Relaxed surfaces of NiPt3Si4 (P21/m)

Miller indices refer to the conventional cell with roughly a = 5.5 Å, b = 3.6 Å, c = 11.9 Å, beta = 90.2°. A slab's termination, or an adsorbate's site, needn't be the most stable one. Unless it was free, the lattice is the bulk crystal's, which may come from another functional.

A (012) slab (6 Ni, 18 Pt and 24 Si atoms), relaxed in r2SCAN:
48
Lattice="5.4754 0 0 -0.0172 13.7716 0 0 0 22.4203" pbc="T T F"
Si 0.984 1.656 7.15
Si 1.733 5.182 7.29
Si 1.721 11.92 7.263
Si 0.872 8.546 7.39
Pt 2.726 3.088 8.133
Pt -0.009 13.316 8.131
Pt 2.705 9.941 8.181
Pt 2.702 0.228 8.277
Pt 0.042 3.768 8.316
Ni 0.016 6.518 8.251
Pt 2.67 7.145 8.348
Ni 0.046 10.538 8.507
Si 4.509 1.657 8.991
Si 3.764 5.154 9.062
Si 4.53 8.516 9.078
Si 3.746 11.927 9.064
Si 1.043 0 10.209
Si 1.665 3.527 10.228
Si 0.92 6.905 10.27
Si 1.642 10.271 10.259
Pt 2.721 1.473 11.128
Pt -0.005 11.73 11.15
Ni 0.031 4.911 11.152
Pt 2.69 8.326 11.162
Pt 5.463 2.042 11.27
Pt 2.768 5.446 11.259
Ni 5.427 8.86 11.269
Pt 2.737 12.299 11.292
Si 4.432 0 12.211
Si 3.817 3.5 12.162
Si 4.538 6.866 12.15
Si 3.793 10.245 12.192
Si 0.928 5.255 13.342
Si 1.713 1.844 13.356
Si 1.694 8.617 13.359
Si 0.949 12.115 13.43
Ni 5.412 3.234 13.914
Pt 2.789 6.626 14.073
Pt 5.416 10.003 14.104
Pt 2.756 13.544 14.143
Pt 2.753 3.83 14.24
Ni 5.442 7.254 14.169
Pt 5.467 0.456 14.29
Pt 2.732 10.684 14.287
Si 4.586 5.226 15.03
Si 3.725 8.59 15.131
Si 3.737 1.852 15.157
Si 4.474 12.115 15.271

A (012) slab with OH added as an adsorbate (1 H, 12 Ni, 1 O, 36 Pt and 48 Si atoms), relaxed in r2SCAN with the first 48 atoms held:
98
Lattice="10.9507 0 0 -0.0172 13.7716 0 0 0 22.4203" pbc="T T F"
Si 0.984 1.656 5.9
Si 6.46 1.656 5.9
Si 1.733 5.182 6.04
Si 7.208 5.182 6.04
Si 1.721 11.92 6.013
Si 7.197 11.92 6.013
Si 0.872 8.546 6.14
Si 6.348 8.546 6.14
Pt 2.726 3.088 6.883
Pt 8.201 3.088 6.883
Pt 2.705 9.941 6.931
Pt 8.18 9.941 6.931
Pt -0.009 13.316 6.881
Pt 5.467 13.316 6.881
Pt 2.702 0.228 7.027
Pt 8.178 0.228 7.027
Ni 0.016 6.518 7.001
Ni 5.492 6.518 7.001
Pt 0.042 3.768 7.066
Pt 5.517 3.768 7.066
Pt 2.67 7.145 7.098
Pt 8.145 7.145 7.098
Ni 0.046 10.538 7.257
Ni 5.521 10.538 7.257
Si 4.509 1.657 7.741
Si 9.985 1.657 7.741
Si 3.764 5.154 7.812
Si 9.24 5.154 7.812
Si 4.53 8.516 7.828
Si 10.005 8.516 7.828
Si 3.746 11.927 7.814
Si 9.221 11.927 7.814
Si 1.043 0 8.959
Si 6.518 0 8.959
Si 1.665 3.527 8.978
Si 7.14 3.527 8.978
Si 0.92 6.905 9.02
Si 6.395 6.905 9.02
Si 1.642 10.271 9.009
Si 7.117 10.271 9.009
Pt 2.721 1.473 9.878
Pt 8.196 1.473 9.878
Ni 0.031 4.911 9.902
Ni 5.506 4.911 9.902
Pt 2.69 8.326 9.912
Pt 8.165 8.326 9.912
Pt -0.005 11.73 9.9
Pt 5.47 11.73 9.9
Pt 5.463 2.042 10.019
Pt 10.938 2.04 10.02
Pt 2.764 5.445 10.012
Pt 8.245 5.446 10.01
Ni 5.435 8.856 10.024
Ni 10.899 8.858 10.02
Pt 2.736 12.302 10.038
Pt 8.211 12.298 10.039
Si 3.818 3.498 10.914
Si 9.292 3.499 10.913
Si 4.542 6.857 10.887
Si 10.011 6.868 10.906
Si 3.796 10.25 10.919
Si 9.265 10.246 10.94
Si 4.432 0.003 10.963
Si 9.902 0 10.964
Si 7.186 1.844 12.11
Si 1.706 1.852 12.106
Si 6.405 5.249 12.085
Si 0.925 5.259 12.1
Si 1.678 8.615 12.111
Si 7.155 8.62 12.112
Si 0.931 12.125 12.175
Si 6.415 12.122 12.181
Ni 5.412 3.231 12.674
Ni 10.886 3.238 12.664
Pt 2.797 6.639 12.827
Pt 8.259 6.629 12.815
Ni 5.444 7.242 12.906
Ni 10.913 7.258 12.925
Pt 5.399 10.01 12.895
Pt 10.882 10.006 12.853
Pt 8.225 13.542 12.896
Pt 2.744 13.552 12.883
Pt 5.458 0.465 13.049
Pt 10.935 0.461 13.043
Pt 2.753 3.837 12.988
Pt 8.229 3.833 12.99
Pt 2.727 10.689 12.997
Pt 8.194 10.68 13.031
Si 4.586 5.236 13.769
Si 10.055 5.234 13.786
Si 3.728 1.859 13.915
Si 9.209 1.857 13.913
Si 3.735 8.569 13.883
Si 9.194 8.589 13.89
Si 4.469 12.118 13.985
Si 9.939 12.113 14.019
O 3.479 8.537 15.499
H 3.616 9.353 15.988

A (012) slab with O2H added as an adsorbate (1 H, 12 Ni, 2 O, 36 Pt and 48 Si atoms), relaxed in r2SCAN with the first 48 atoms held:
99
Lattice="10.9507 0 0 -0.0172 13.7716 0 0 0 22.4203" pbc="T T F"
Si 0.984 1.656 5.9
Si 6.46 1.656 5.9
Si 1.733 5.182 6.04
Si 7.208 5.182 6.04
Si 1.721 11.92 6.013
Si 7.197 11.92 6.013
Si 0.872 8.546 6.14
Si 6.348 8.546 6.14
Pt 2.726 3.088 6.883
Pt 8.201 3.088 6.883
Pt 2.705 9.941 6.931
Pt 8.18 9.941 6.931
Pt -0.009 13.316 6.881
Pt 5.467 13.316 6.881
Pt 2.702 0.228 7.027
Pt 8.178 0.228 7.027
Ni 0.016 6.518 7.001
Ni 5.492 6.518 7.001
Pt 0.042 3.768 7.066
Pt 5.517 3.768 7.066
Pt 2.67 7.145 7.098
Pt 8.145 7.145 7.098
Ni 0.046 10.538 7.257
Ni 5.521 10.538 7.257
Si 4.509 1.657 7.741
Si 9.985 1.657 7.741
Si 3.764 5.154 7.812
Si 9.24 5.154 7.812
Si 4.53 8.516 7.828
Si 10.005 8.516 7.828
Si 3.746 11.927 7.814
Si 9.221 11.927 7.814
Si 1.043 0 8.959
Si 6.518 0 8.959
Si 1.665 3.527 8.978
Si 7.14 3.527 8.978
Si 0.92 6.905 9.02
Si 6.395 6.905 9.02
Si 1.642 10.271 9.009
Si 7.117 10.271 9.009
Pt 2.721 1.473 9.878
Pt 8.196 1.473 9.878
Ni 0.031 4.911 9.902
Ni 5.506 4.911 9.902
Pt 2.69 8.326 9.912
Pt 8.165 8.326 9.912
Pt -0.005 11.73 9.9
Pt 5.47 11.73 9.9
Pt 5.463 2.041 10.018
Pt 10.938 2.039 10.02
Pt 2.763 5.444 10.017
Pt 8.246 5.446 10.009
Ni 5.437 8.857 10.025
Ni 10.899 8.858 10.02
Pt 2.737 12.301 10.042
Pt 8.211 12.298 10.04
Si 3.819 3.496 10.914
Si 9.293 3.499 10.912
Si 4.544 6.856 10.884
Si 10.011 6.868 10.907
Si 3.797 10.249 10.916
Si 9.267 10.246 10.942
Si 4.431 0.004 10.964
Si 9.901 0.001 10.966
Si 1.706 1.85 12.107
Si 7.185 1.843 12.11
Si 6.405 5.248 12.085
Si 0.924 5.258 12.1
Si 1.674 8.615 12.107
Si 7.156 8.622 12.112
Si 0.928 12.125 12.176
Si 6.418 12.121 12.18
Ni 5.413 3.231 12.674
Ni 10.885 3.236 12.663
Pt 2.794 6.638 12.828
Pt 8.26 6.629 12.812
Ni 5.448 7.243 12.902
Ni 10.913 7.257 12.927
Pt 5.399 10.012 12.901
Pt 10.882 10.006 12.859
Pt 8.224 13.542 12.897
Pt 2.744 13.551 12.886
Pt 5.459 0.464 13.049
Pt 10.934 0.461 13.046
Pt 2.753 3.837 12.987
Pt 8.228 3.832 12.989
Pt 2.725 10.689 12.993
Pt 8.195 10.679 13.032
Si 4.585 5.237 13.769
Si 10.054 5.232 13.786
Si 3.73 1.861 13.916
Si 9.208 1.857 13.913
Si 3.735 8.573 13.862
Si 9.192 8.587 13.891
Si 4.467 12.113 13.979
Si 9.939 12.113 14.024
O 3.428 8.437 15.499
O 3.91 9.612 16.229
H 3.077 9.902 16.626

A (012) slab with H added as an adsorbate (1 H, 6 Ni, 18 Pt and 24 Si atoms), relaxed in RPBE with the first 28 atoms held:
49
Lattice="5.5509 0 0 -0.0194 13.9409 0 0 0 22.5086" pbc="T T F"
Si 1.002 1.669 5.894
Si 1.758 5.231 6.039
Si 1.743 12.061 6.008
Si 0.888 8.642 6.142
Pt 2.764 3.114 6.897
Pt 2.744 10.054 6.94
Pt -0.012 13.468 6.893
Pt 2.737 0.226 7.035
Ni 0.014 6.584 7.008
Pt 0.043 3.805 7.08
Pt 2.708 7.224 7.106
Ni 0.045 10.664 7.262
Si 4.572 1.668 7.751
Si 3.815 5.206 7.834
Si 4.589 8.614 7.848
Si 3.791 12.071 7.83
Si 1.688 3.564 9.014
Si 1.663 10.4 9.042
Si 1.041 13.937 8.994
Si 0.941 6.989 9.054
Pt 2.752 1.492 9.934
Ni 0.026 4.968 9.94
Pt 5.531 2.064 10.049
Pt 2.727 8.431 9.957
Pt 0.001 11.877 9.959
Pt 2.804 5.51 10.051
Ni 5.505 8.973 10.068
Pt 2.78 12.449 10.075
Si 4.595 6.948 10.941
Si 4.487 0.008 11.016
Si 3.87 3.54 10.967
Si 3.843 10.381 10.973
Si 1.734 1.87 12.184
Si 0.928 5.322 12.16
Si 1.692 8.73 12.184
Si 0.936 12.28 12.251
Ni 5.482 3.272 12.755
Pt 2.816 6.716 12.879
Ni 5.509 7.349 12.998
Pt 5.466 10.14 12.968
Pt 2.78 13.713 12.967
Pt 5.531 0.475 13.123
Pt 2.784 3.891 13.065
Pt 2.75 10.824 13.072
Si 4.624 5.321 13.868
Si 3.782 1.888 14.005
Si 3.767 8.684 13.967
Si 4.518 12.259 14.083
H 3.499 8.726 15.441
